Relaxed structures from a DFT study of the reaction Si-C + HCl → Si-Cl + H-C of one molecule with one Si-C bond in hydrogenated amorphous silicon carbonitride (SiCN:H) with 39% H (modelled as Si36N22C28H54)

They can include metastable forms, forms that only their symmetry keeps from distorting, and reference structures, such as a clean host or a free molecule. Many lattices were held, and may come from another functional. Learned potentials proposed many of the starting structures, and made any amorphous part.

A cell of the film with the gas or its products, at a minimum along the reaction's path (28 C, 1 Cl, 55 H, 22 N and 36 Si atoms), relaxed in r2SCAN+rVV10:
142
Lattice="11.5693 0.2679 -0.4327 0.2692 11.4984 0.0281 -0.4302 0.0328 11.6362" pbc="T T T"
H 5.486 7.948 -0.179
C 7.84 11.107 0.084
H 8.221 3.46 0.231
Si 8.771 1.048 0.273
C 5.317 6.969 0.282
N 4.917 3.066 0.358
H 0.35 3.537 0.529
H 0.442 5.433 0.573
C 0.141 2.491 0.742
H 11.376 8.535 0.687
H 3.523 9.816 0.667
C 7.965 2.659 0.943
Si 3.37 3.755 0.912
H 6.087 6.818 1.044
Si 3.624 6.866 1.04
H 8.323 8.582 0.97
H 4.75 10.897 1.039
H 10.977 2.782 1.113
C 0.69 8.917 1.088
C 5.016 0.333 1.204
Si 1.723 1.586 1.155
Si 0.309 10.744 1.157
C 10.124 0.363 1.514
Si 6.233 3.157 1.52
Cl 8.773 7.494 1.493
H 10.662 1.262 1.845
Si 6.937 11.102 1.794
N 1.742 11.497 1.808
H 8.539 2.911 1.854
H 6.399 4.587 1.899
C 3.317 5.273 1.928
C 2.862 2.481 2.237
H 4.023 8.989 2.269
H 11.526 6.939 2.38
H 4.237 5.127 2.523
C 3.425 8.089 2.457
Si 4.269 1.32 2.572
Si 1.612 8.506 2.671
N 6.236 9.849 2.823
N 7.749 0.441 2.929
N 5.676 2.287 2.943
H 6.821 9.054 3.085
Si 9.645 11.334 3.196
C 0.871 6.951 3.345
H 9.592 9.852 3.279
Si 2.075 5.539 3.397
Si 2.072 11.388 3.488
H 5.591 6.812 3.627
N 1.415 9.833 3.784
C 3.607 0.143 3.877
Si 2.044 2.713 3.876
N 1.098 4.165 3.877
Si 6.83 1.5 3.964
Si 4.257 7.374 4.005
N 0.996 1.319 4.105
H 7.277 3.674 4.24
Si 5.297 10.434 4.217
H 0.592 7.084 4.4
N 7.684 2.821 4.624
H 10.722 5.775 4.647
N 3.297 5.968 4.617
N 10.23 0.286 4.733
H 1.136 9.544 4.709
Si 11.333 1.639 4.869
N 10.457 3.142 4.884
H 5.408 4.465 4.949
C 5.868 0.435 5.133
C 4.702 8.853 5.141
Si -0.061 4.271 5.213
H 9.563 8.674 5.204
Si 4.12 1.119 5.436
C 3.185 2.828 5.411
Si 4.022 4.588 5.471
H 8.506 5.637 5.48
H 3.823 9.145 5.734
Si 8.915 3.189 5.758
H 5.468 8.514 5.857
H 8.333 9.766 5.861
H 6.473 0.274 6.033
C 9.332 9.348 6.036
H 1.512 10.198 6.198
Si 10.631 10.679 6.191
C 8.607 4.941 6.32
H 0.777 8.575 6.282
N 0.896 4.264 6.659
C 0.773 9.58 6.729
N 0.697 1.501 6.769
Si 1.864 2.832 6.845
H 1.45 5.112 6.793
N 3.773 0.344 6.926
H 7.668 4.969 6.887
H 9.403 5.317 6.973
H 9.297 8.747 6.951
H 4.461 10.912 6.985
N 8.497 2.167 7.157
N 4.026 4.994 7.151
H 7.546 2.53 7.323
H 4.137 5.968 7.414
H 5.457 2.958 7.946
H 7.112 11.085 7.936
C 10.597 11.551 7.88
Si 0.295 0.892 8.322
H 2.863 8.703 8.282
Si 8.776 0.973 8.383
Si 4.276 3.784 8.36
Si 1.641 9.559 8.38
Si 3.258 0.836 8.475
C 2.774 2.67 8.459
H 0.661 6.116 8.699
N 7.719 11.378 8.697
H 11.177 5.052 8.778
C 2.017 11.319 8.868
H 9.248 8.678 9.113
H 10.796 6.736 9.226
H 5.542 1.172 9.305
Si 10.878 10.406 9.402
N 0.147 2.216 9.504
C 0.036 5.745 9.517
H 4.607 4.455 9.632
N 0.589 8.938 9.643
C 4.634 0.757 9.75
H 6.63 9.316 9.82
C 9.378 9.411 9.924
Si 1.743 2.745 10.029
H 5.129 11.194 9.97
C 8.954 1.709 10.146
H 8.469 2.694 10.056
Si 7.748 10.273 10.068
Si 10.756 1.88 10.415
H 3.542 9.51 10.613
Si 1.872 11.316 10.698
H 9.649 8.828 10.81
N 1.958 4.122 11.092
Si 1.001 5.578 11.088
H 5.015 6.234 11.146
C 0.009 11.337 11.06
C 2.274 1.428 11.233
Si 1.329 8.569 11.209
H 6.559 11.656 11.247
C 2.721 9.776 11.289
Si 4.11 1.45 11.411
N 1.957 6.979 11.416

A cell of the film with the gas or its products, at a minimum along the reaction's path (28 C, 1 Cl, 55 H, 22 N and 36 Si atoms), relaxed in r2SCAN+rVV10:
142
Lattice="11.5693 0.2679 -0.4327 0.2692 11.4984 0.0281 -0.4302 0.0328 11.6362" pbc="T T T"
H 5.498 7.861 -0.177
H 7.017 11.258 -0.186
Si 4.611 1.236 -0.119
H 8.463 10.332 0.025
Si 8.794 1.101 0.1
H 8.147 3.446 0.313
C 5.292 6.9 0.304
N 4.983 2.885 0.462
H 0.461 3.509 0.604
H 0.471 5.323 0.566
H 11.277 8.53 0.649
H 3.436 9.759 0.711
C 0.233 2.464 0.788
C 7.972 2.579 0.973
Si 3.457 3.656 0.983
H 6.08 6.722 1.042
H 11.058 2.752 1.149
Si 3.612 6.826 1.091
C 0.614 8.886 1.074
H 4.763 10.648 1.093
Si 1.776 1.511 1.199
Si 0.27 10.725 1.153
C 5.379 11.523 1.328
C 10.071 0.366 1.467
Cl 7.88 8.903 1.479
Si 6.274 2.982 1.646
H 10.604 1.269 1.794
N 1.722 11.431 1.836
H 8.613 2.777 1.852
C 3.37 5.207 1.966
H 6.378 4.403 2.08
Si 6.84 10.6 2.242
C 2.948 2.357 2.288
H 11.503 6.827 2.332
H 3.962 8.947 2.354
C 3.362 8.045 2.517
Si 4.308 1.112 2.649
H 4.281 5.129 2.585
Si 1.534 8.456 2.662
N 5.736 2.039 3.023
N 7.999 11.586 3.117
H 9.926 9.781 3.248
Si 9.718 11.24 3.186
C 0.838 6.867 3.299
N 5.961 9.626 3.325
Si 2.079 5.475 3.381
H 6.36 8.709 3.499
Si 2.007 11.329 3.529
N 1.135 4.092 3.833
N 1.319 9.776 3.788
Si 2.075 2.639 3.893
H 5.498 6.897 3.865
C 3.785 11.578 4.026
Si 6.847 1.234 4.078
N 0.978 1.286 4.111
Si 4.106 7.373 4.147
H 0.545 6.991 4.351
H 10.797 5.779 4.593
Si 5.05 10.332 4.577
N 10.228 0.302 4.738
H 6.991 3.287 4.683
N 3.217 5.911 4.669
H 1.005 9.486 4.701
N 7.704 2.55 4.754
N 10.476 3.168 4.764
Si 11.324 1.656 4.869
H 5.361 4.434 4.863
H 8.386 5.596 4.897
H 9.277 9.003 5.038
Si -0.018 4.259 5.153
C 5.786 0.32 5.28
C 3.183 2.807 5.447
C 4.341 8.78 5.43
Si 4.086 1.113 5.513
Si 4.008 4.549 5.481
Si 8.965 3.279 5.656
C 8.478 5.069 5.853
H 3.397 9.002 5.939
C 9.333 9.384 6.063
H 5.032 8.399 6.199
H 1.517 10.187 6.196
Si 10.639 10.712 6.204
H 6.635 11.659 6.22
H 0.756 8.578 6.297
H 8.345 9.758 6.349
H 7.504 5.1 6.356
H 9.187 5.627 6.475
N 0.909 4.266 6.631
H 9.589 8.535 6.705
C 0.773 9.586 6.739
N 0.701 1.535 6.773
H 1.431 5.133 6.767
Si 1.878 2.842 6.873
N 3.761 0.327 7
H 4.482 10.912 7.069
N 4.118 4.942 7.158
N 9.034 2.675 7.289
H 4.236 5.912 7.432
H 9.527 3.382 7.845
H 5.507 2.859 7.905
C 10.65 11.623 7.868
H 6.676 0.76 7.958
N 7.549 0.258 8.116
Si 0.357 0.902 8.325
Si 8.943 1.266 8.288
H 2.836 8.655 8.316
Si 4.363 3.713 8.353
Si 1.634 9.538 8.394
Si 3.28 0.814 8.544
C 2.824 2.653 8.487
H 11.318 4.985 8.729
H 0.809 6.068 8.735
H 9.302 8.79 8.679
C 2.037 11.292 8.895
H 6.528 9.69 9.111
H 10.905 6.655 9.209
Si 10.857 10.438 9.344
H 5.557 1.223 9.435
Si 7.71 10.553 9.405
N 0.261 2.21 9.541
C 0.154 5.669 9.515
C 9.249 9.517 9.498
H 4.739 4.36 9.628
N 0.556 8.93 9.646
C 4.673 0.699 9.808
H 5.217 11.139 9.929
C 9.065 1.923 10.092
Si 1.853 2.7 10.086
H 8.683 2.955 10.066
Si 10.843 1.907 10.436
H 9.197 8.936 10.428
H 3.511 9.439 10.671
Si 1.859 11.265 10.717
Si 1.064 5.498 11.119
C 7.622 11.219 11.132
C -0.016 11.327 11.06
N 2.065 4.064 11.157
H 4.926 6.148 11.175
Si 1.277 8.524 11.216
C 2.338 1.332 11.288
C 2.673 9.716 11.32
N 1.937 6.941 11.469

A cell of the film after the reaction (28 C, 1 Cl, 55 H, 22 N and 36 Si atoms), relaxed in r2SCAN+rVV10:
142
Lattice="11.5693 0.2679 -0.4327 0.2692 11.4984 0.0281 -0.4302 0.0328 11.6362" pbc="T T T"
Si 4.608 1.236 -0.168
H 7.064 11.07 -0.084
Si 8.831 1.106 0.165
C 5.319 6.922 0.279
N 5.008 2.879 0.429
H 8.259 3.483 0.397
H 0.45 3.506 0.628
H 11.303 8.513 0.637
H 0.598 5.317 0.749
H 3.464 9.74 0.659
C 0.234 2.454 0.785
C 8.043 2.61 1.037
Si 3.477 3.647 0.954
Si 3.63 6.821 1.046
H 6.099 6.775 1.034
H 11.059 2.716 1.147
C 0.64 8.868 1.055
Si 0.292 10.704 1.139
H 4.767 10.661 1.086
Si 1.785 1.505 1.177
Cl 7.959 9.181 1.18
C 5.372 11.551 1.29
C 10.09 0.316 1.474
Si 6.298 2.993 1.625
H 10.62 1.224 1.801
N 1.738 11.423 1.816
C 3.39 5.203 1.929
H 8.627 2.798 1.955
H 6.368 4.42 2.045
Si 6.865 10.674 2.176
C 2.955 2.359 2.261
H 3.987 8.938 2.315
H 11.513 6.836 2.353
H 4.304 5.133 2.544
C 3.387 8.036 2.479
Si 4.317 1.127 2.616
Si 1.562 8.447 2.643
N 5.742 2.057 3.005
N 8.01 11.64 3.091
N 6.031 9.635 3.242
Si 9.711 11.225 3.191
Si 2.098 5.466 3.349
C 0.866 6.866 3.295
H 9.864 9.758 3.285
H 6.462 8.731 3.41
Si 2.028 11.319 3.506
N 1.143 4.087 3.802
H 5.531 6.871 3.804
N 1.344 9.766 3.769
Si 2.081 2.633 3.866
C 3.813 11.563 3.979
N 0.991 1.272 4.096
Si 6.851 1.259 4.07
Si 4.144 7.353 4.097
H 0.607 6.993 4.356
H 10.793 5.771 4.542
Si 5.1 10.321 4.508
N 3.247 5.897 4.63
N 10.229 0.293 4.728
N 10.477 3.162 4.739
H 6.975 3.3 4.734
H 1.024 9.475 4.679
Si 11.327 1.648 4.848
N 7.694 2.567 4.774
H 5.382 4.413 4.854
H 8.408 5.604 4.912
Si -0.018 4.256 5.115
H 9.407 8.823 5.15
C 5.795 0.314 5.256
C 3.185 2.794 5.42
C 4.395 8.767 5.365
Si 4.083 1.09 5.476
Si 4.021 4.534 5.453
Si 8.976 3.28 5.658
C 8.51 5.074 5.865
H 3.449 8.997 5.87
H 5.085 8.391 6.137
C 9.303 9.394 6.078
H 8.297 9.825 6.117
H 1.489 10.167 6.177
Si 10.621 10.707 6.199
H 6.638 11.647 6.199
H 0.718 8.56 6.275
H 7.543 5.112 6.382
H 9.231 5.625 6.48
N 0.912 4.279 6.595
H 1.466 5.135 6.689
C 0.744 9.566 6.719
N 0.685 1.539 6.758
Si 1.868 2.842 6.844
N 3.696 0.295 6.94
H 9.406 8.687 6.908
H 4.35 10.849 6.999
N 4.112 4.93 7.131
N 9.058 2.668 7.289
H 4.221 5.9 7.407
H 9.608 3.344 7.831
H 6.682 0.723 7.949
H 5.492 2.841 7.851
C 10.638 11.612 7.864
N 7.562 0.227 8.094
Si 0.335 0.9 8.308
Si 8.941 1.254 8.285
Si 4.353 3.694 8.318
H 2.814 8.649 8.289
Si 1.604 9.522 8.37
Si 3.221 0.79 8.485
C 2.807 2.644 8.452
H 0.418 5.358 8.759
C 1.999 11.276 8.865
H 9.236 8.718 8.974
H 11.015 6.802 9.229
H 6.553 9.69 9.196
H 5.412 1.267 9.273
H 10.71 5.053 9.393
Si 10.854 10.444 9.353
N 0.253 2.208 9.523
Si 7.712 10.592 9.457
H 4.743 4.326 9.597
N 0.533 8.915 9.628
C 4.601 0.697 9.729
C -0.08 5.548 9.716
C 9.244 9.573 9.662
H 5.218 11.16 9.839
C 9.077 1.903 10.102
Si 1.846 2.696 10.059
H 8.669 2.926 10.081
Si 10.851 1.904 10.427
H 6.65 0.983 10.544
H 3.511 9.433 10.611
H 9.213 9.157 10.676
Si 1.864 11.261 10.691
C 7.41 11.595 10.991
N 2.066 4.05 11.14
C 0.001 11.326 11.054
Si 1.051 5.473 11.182
H 4.992 6.168 11.158
Si 1.284 8.509 11.184
C 2.336 1.331 11.26
C 2.682 9.705 11.273
N 1.952 6.926 11.418
H 5.073 7.919 11.431

A cell of the film with the gas or its products, at a minimum along the reaction's path (28 C, 1 Cl, 55 H, 22 N and 36 Si atoms), relaxed in r2SCAN+rVV10:
142
Lattice="11.5693 0.2679 -0.4327 0.2692 11.4984 0.0281 -0.4302 0.0328 11.6362" pbc="T T T"
H 5.526 7.929 -0.176
C 7.883 11.096 0.096
H 8.267 3.448 0.246
Si 8.815 1.035 0.286
C 5.36 6.953 0.293
N 4.96 3.051 0.37
H 0.394 3.522 0.542
H 0.491 5.417 0.596
H 11.42 8.52 0.702
H 3.567 9.8 0.679
C 0.185 2.477 0.755
Si 3.414 3.741 0.925
C 8.009 2.645 0.956
H 8.357 8.539 0.99
H 11.021 2.767 1.126
H 6.13 6.81 1.056
Si 3.668 6.851 1.052
C 0.734 8.902 1.101
H 4.793 10.882 1.053
C 5.059 0.318 1.216
Si 1.767 1.571 1.167
Si 0.352 10.73 1.171
C 10.168 0.349 1.527
Si 6.277 3.143 1.533
Cl 8.818 7.46 1.52
Si 6.981 11.089 1.806
N 1.785 11.482 1.821
H 10.707 1.248 1.858
H 8.582 2.897 1.868
H 6.442 4.573 1.911
C 3.361 5.258 1.941
C 2.905 2.466 2.25
H 4.067 8.974 2.282
H 11.569 6.926 2.395
H 4.28 5.112 2.536
C 3.47 8.074 2.47
Si 4.313 1.306 2.584
Si 1.656 8.491 2.685
N 6.28 9.835 2.835
N 7.792 0.427 2.943
N 5.72 2.273 2.955
H 6.87 9.044 3.102
Si 9.688 11.319 3.209
H 9.634 9.838 3.289
Si 2.118 5.524 3.41
C 0.915 6.937 3.358
Si 2.116 11.374 3.5
H 5.635 6.797 3.64
N 1.459 9.819 3.797
C 3.65 0.129 3.89
Si 2.087 2.699 3.888
N 1.141 4.15 3.889
Si 6.874 1.487 3.977
Si 4.301 7.36 4.018
N 1.039 1.304 4.118
Si 5.34 10.421 4.229
H 7.32 3.662 4.253
H 0.637 7.07 4.414
N 7.727 2.808 4.636
N 3.341 5.954 4.63
N 10.273 0.271 4.745
H 10.764 5.76 4.66
H 1.176 9.532 4.721
Si 11.377 1.624 4.882
N 10.5 3.127 4.896
H 5.451 4.45 4.962
C 5.911 0.422 5.146
Si -0.018 4.256 5.226
H 9.576 8.681 5.203
C 4.746 8.839 5.153
Si 4.163 1.105 5.448
C 3.228 2.814 5.423
Si 4.066 4.574 5.484
H 8.555 5.623 5.5
H 3.866 9.131 5.745
Si 8.959 3.173 5.771
H 5.511 8.5 5.87
H 8.368 9.758 5.923
H 6.515 0.26 6.047
C 9.371 9.336 6.056
H 1.554 10.183 6.211
Si 10.674 10.664 6.205
C 8.653 4.924 6.338
H 0.818 8.56 6.294
N 0.939 4.249 6.674
C 0.815 9.565 6.741
N 0.74 1.486 6.782
H 1.495 5.097 6.805
N 3.814 0.328 6.937
Si 1.908 2.817 6.858
H 7.712 4.951 6.902
H 9.448 5.296 6.995
H 9.365 8.714 6.958
H 4.496 10.893 6.993
N 8.537 2.147 7.166
N 4.07 4.979 7.164
H 7.583 2.503 7.324
H 4.181 5.953 7.428
C 10.64 11.536 7.894
H 5.5 2.94 7.955
H 7.157 11.068 7.951
Si 0.338 0.877 8.335
H 2.904 8.686 8.293
Si 8.819 0.957 8.396
Si 4.321 3.767 8.371
Si 1.683 9.543 8.392
Si 3.301 0.82 8.487
C 2.818 2.654 8.471
H 0.686 6.093 8.717
N 7.762 11.363 8.712
H 11.204 5.035 8.81
C 2.06 11.303 8.881
H 9.291 8.659 9.133
H 5.585 1.155 9.316
H 10.83 6.721 9.255
Si 10.92 10.391 9.416
N 0.191 2.201 9.516
C 0.067 5.728 9.541
H 4.655 4.436 9.643
N 0.632 8.923 9.656
C 4.677 0.741 9.762
H 6.673 9.302 9.835
C 9.421 9.396 9.941
Si 1.787 2.731 10.041
H 5.172 11.179 9.983
H 8.514 2.681 10.069
Si 7.791 10.259 10.084
C 8.998 1.696 10.159
Si 10.799 1.866 10.427
H 3.584 9.495 10.624
Si 1.915 11.301 10.71
H 9.694 8.817 10.829
N 2.002 4.108 11.105
Si 1.043 5.563 11.106
C 0.052 11.322 11.073
C 2.317 1.413 11.245
H 5.06 6.212 11.164
Si 1.373 8.554 11.222
C 2.764 9.761 11.301
H 6.603 11.647 11.26
Si 4.154 1.435 11.424
N 2 6.964 11.428

A cell of the film with the gas or its products, at a minimum along the reaction's path (28 C, 1 Cl, 55 H, 22 N and 36 Si atoms), relaxed in r2SCAN+rVV10:
142
Lattice="11.5693 0.2679 -0.4327 0.2692 11.4984 0.0281 -0.4302 0.0328 11.6362" pbc="T T T"
C 7.875 11.131 0.09
Si 8.816 1.048 0.29
H 8.272 3.461 0.263
C 5.369 6.941 0.294
N 4.962 3.045 0.374
H 0.399 3.518 0.549
H 0.489 5.413 0.59
H 11.423 8.508 0.704
H 3.564 9.793 0.681
C 0.186 2.473 0.76
Si 3.416 3.733 0.928
C 8.016 2.656 0.971
H 11.021 2.767 1.13
Si 3.675 6.842 1.054
H 6.143 6.862 1.065
C 0.734 8.896 1.11
H 4.783 10.879 1.056
C 5.053 0.313 1.217
Si 1.768 1.564 1.172
Si 0.353 10.724 1.175
C 10.17 0.35 1.532
Si 6.276 3.138 1.539
Si 6.977 11.071 1.789
N 1.784 11.475 1.827
H 10.72 1.243 1.863
H 8.585 2.908 1.884
H 6.433 4.569 1.922
C 3.364 5.25 1.944
Cl 8.841 7.498 1.994
C 2.906 2.459 2.254
H 4.072 8.966 2.285
H 11.575 6.91 2.409
H 4.284 5.103 2.537
C 3.475 8.065 2.472
Si 4.313 1.297 2.587
H 9.292 8.584 2.577
Si 1.663 8.482 2.689
N 6.272 9.832 2.831
N 7.788 0.407 2.947
N 5.722 2.262 2.958
H 6.769 8.958 3.002
Si 9.689 11.35 3.212
H 9.666 9.844 3.301
Si 2.124 5.516 3.414
C 0.923 6.929 3.366
Si 2.119 11.366 3.505
H 5.641 6.79 3.64
N 1.464 9.809 3.803
C 3.652 0.12 3.894
Si 2.089 2.692 3.892
N 1.145 4.144 3.894
Si 6.871 1.473 3.981
Si 4.306 7.348 4.02
N 1.04 1.296 4.122
H 7.359 3.644 4.217
Si 5.344 10.407 4.228
H 0.65 7.061 4.423
N 7.733 2.792 4.635
N 3.349 5.942 4.633
N 10.267 0.271 4.747
H 10.771 5.759 4.667
H 1.239 9.507 4.739
Si 11.379 1.622 4.886
N 10.502 3.124 4.9
H 5.456 4.433 4.966
C 5.911 0.409 5.15
Si -0.015 4.254 5.23
C 4.749 8.828 5.154
H 9.565 8.644 5.267
C 3.23 2.803 5.428
Si 4.163 1.093 5.452
Si 4.072 4.561 5.488
H 8.545 5.611 5.471
H 3.869 9.122 5.745
Si 8.958 3.169 5.773
H 8.348 9.8 5.836
H 5.514 8.49 5.871
H 6.514 0.246 6.051
C 9.328 9.361 6.061
H 1.525 10.184 6.221
Si 10.656 10.665 6.216
C 8.642 4.925 6.32
H 0.794 8.556 6.297
N 0.943 4.242 6.677
C 0.791 9.558 6.75
N 0.739 1.477 6.787
H 1.5 5.088 6.809
N 3.814 0.315 6.941
Si 1.909 2.808 6.861
H 7.697 4.952 6.877
H 9.43 5.31 6.977
H 9.24 8.798 6.996
H 4.507 10.886 7
N 8.534 2.146 7.168
N 4.076 4.966 7.167
H 7.574 2.492 7.315
H 4.185 5.94 7.432
H 7.188 11.04 7.946
C 10.632 11.535 7.903
H 5.5 2.923 7.956
Si 0.334 0.87 8.341
H 2.886 8.675 8.292
Si 8.812 0.962 8.406
Si 4.324 3.753 8.373
Si 1.668 9.535 8.398
Si 3.298 0.808 8.49
C 2.818 2.644 8.474
H 0.707 6.081 8.711
N 7.758 11.368 8.721
H 11.211 5.033 8.804
C 2.054 11.294 8.884
H 10.849 6.725 9.241
H 9.28 8.64 9.182
H 5.579 1.141 9.313
Si 10.908 10.383 9.429
N 0.191 2.195 9.52
C 0.081 5.724 9.534
H 4.659 4.421 9.646
N 0.621 8.916 9.666
C 4.672 0.731 9.765
H 6.658 9.313 9.843
Si 1.788 2.724 10.044
C 9.407 9.397 9.971
H 5.169 11.171 9.993
H 8.524 2.696 10.074
Si 7.778 10.264 10.102
C 8.999 1.706 10.165
Si 10.8 1.864 10.432
H 3.58 9.489 10.627
Si 1.912 11.294 10.714
H 9.659 8.84 10.88
N 2.004 4.101 11.107
Si 1.047 5.557 11.105
C 0.048 11.319 11.079
H 6.35 0.22 11.226
C 2.315 1.406 11.249
H 5.086 6.16 11.21
Si 1.371 8.547 11.227
C 2.76 9.755 11.304
Si 4.152 1.428 11.426
N 2.004 6.958 11.432
H 5.085 7.923 11.406

A cell of the film with the gas or its products, at a minimum along the reaction's path (28 C, 1 Cl, 55 H, 22 N and 36 Si atoms), relaxed in r2SCAN+rVV10:
142
Lattice="11.5693 0.2679 -0.4327 0.2692 11.4984 0.0281 -0.4302 0.0328 11.6362" pbc="T T T"
Si 4.581 1.395 -0.115
H 5.565 7.976 0.067
H 8.138 3.27 0.216
Si 8.73 0.871 0.334
C 5.368 6.969 0.447
N 4.931 3.04 0.48
H 0.322 3.472 0.528
C 7.978 10.765 0.514
H 0.421 5.429 0.571
H 11.355 8.491 0.691
H 8.709 9.962 0.669
C 0.12 2.435 0.79
H 3.504 9.811 0.78
C 7.92 2.499 0.973
Si 3.384 3.722 1.011
Si 3.65 6.842 1.143
C 0.677 8.868 1.133
H 4.813 10.854 1.122
Si 1.722 1.556 1.228
H 10.972 2.755 1.174
H 6.105 6.759 1.23
Si 0.297 10.696 1.217
C 5.061 0.297 1.305
C 10.127 0.327 1.588
Si 6.251 3.087 1.64
H 8.563 2.775 1.829
H 10.652 1.243 1.885
N 1.726 11.463 1.866
H 6.49 4.508 2.002
C 3.335 5.244 2.017
Si 6.939 11.064 2.021
C 2.866 2.44 2.318
H 4.002 8.971 2.371
H 11.505 6.894 2.463
H 4.249 5.097 2.622
C 3.408 8.067 2.552
Si 4.273 1.275 2.672
Si 1.587 8.472 2.732
N 6.202 9.821 3.009
N 7.772 0.42 3.122
N 5.679 2.246 3.077
H 6.768 9.006 3.246
H 9.599 9.824 3.319
Si 9.67 11.308 3.286
C 0.858 6.917 3.409
Si 2.077 5.514 3.46
Si 2.049 11.362 3.551
H 5.568 6.82 3.756
N 1.368 9.81 3.831
Si 2.051 2.686 3.949
N 1.109 4.138 3.921
C 3.572 0.112 3.974
Si 6.823 1.455 4.121
Si 4.223 7.367 4.117
N 0.994 1.301 4.168
Si 5.242 10.402 4.366
H 0.601 7.044 4.47
H 10.736 5.762 4.674
N 3.271 5.95 4.701
H 1.193 9.511 4.779
N 10.551 11.747 4.828
Si 11.337 1.636 4.931
N 7.645 2.742 4.878
N 10.452 3.132 4.875
H 6.949 3.494 4.917
H 10.39 8.583 4.971
H 5.39 4.482 5.064
C 5.822 0.388 5.238
Si -0.06 4.252 5.236
C 4.632 8.828 5.28
H 8.505 5.659 5.414
Si 4.102 1.102 5.534
C 3.18 2.817 5.496
Si 3.991 4.585 5.57
H 8.836 9.167 5.566
Si 8.967 3.238 5.843
C 9.886 9.039 5.832
H 3.748 9.107 5.87
H 5.39 8.483 6.002
H 6.436 0.196 6.121
Si 10.839 10.603 6.19
C 8.638 5.02 6.292
H 1.086 8.624 6.312
H 1.793 10.264 6.306
N 0.873 4.241 6.703
H 9.962 8.332 6.665
N 0.701 1.494 6.836
C 1.034 9.62 6.775
Si 1.859 2.825 6.923
H 1.404 5.101 6.853
H 7.711 5.052 6.879
H 9.437 5.457 6.903
N 3.793 0.345 7.042
H 4.507 10.925 7.109
N 3.969 5.014 7.241
H 7.864 8.848 7.299
N 8.945 2.438 7.409
H 4.071 5.993 7.491
C 10.677 11.458 7.886
H 5.442 3.019 8.02
H 6.602 0.316 8.054
H 9.311 3.139 8.06
N 7.798 11.394 8.107
Si 8.881 0.963 8.333
Si 0.337 0.852 8.382
C 2.765 2.67 8.549
Si 4.251 3.813 8.452
H 2.995 8.703 8.466
Si 1.766 9.55 8.48
Si 7.872 9.718 8.48
Si 3.309 0.85 8.593
H 0.869 6.109 8.753
C 2.074 11.314 8.973
H -0.199 4.753 9.157
H 10.923 6.691 9.152
Cl 6.055 9.055 9.28
H 5.551 1.456 9.445
Si 10.905 10.329 9.387
C 0.185 5.716 9.511
H 9.56 8.289 9.49
N 0.14 2.157 9.592
C 9.298 9.348 9.619
H 4.567 4.486 9.728
N 0.65 8.891 9.685
C 4.731 0.848 9.846
H 5.401 11.338 10.017
H 8.373 2.507 10.108
Si 1.741 2.707 10.125
C 8.91 1.547 10.177
Si 10.726 1.789 10.482
H 8.931 9.443 10.644
H 3.581 9.505 10.742
Si 1.881 11.285 10.791
Si 1.045 5.553 11.144
C -0.01 11.254 11.105
N 1.967 4.082 11.192
C 2.296 1.392 11.323
H 5.093 6.29 11.265
Si 1.36 8.534 11.276
H 6.899 10.529 11.315
C 2.735 9.754 11.392
N 2 6.948 11.499
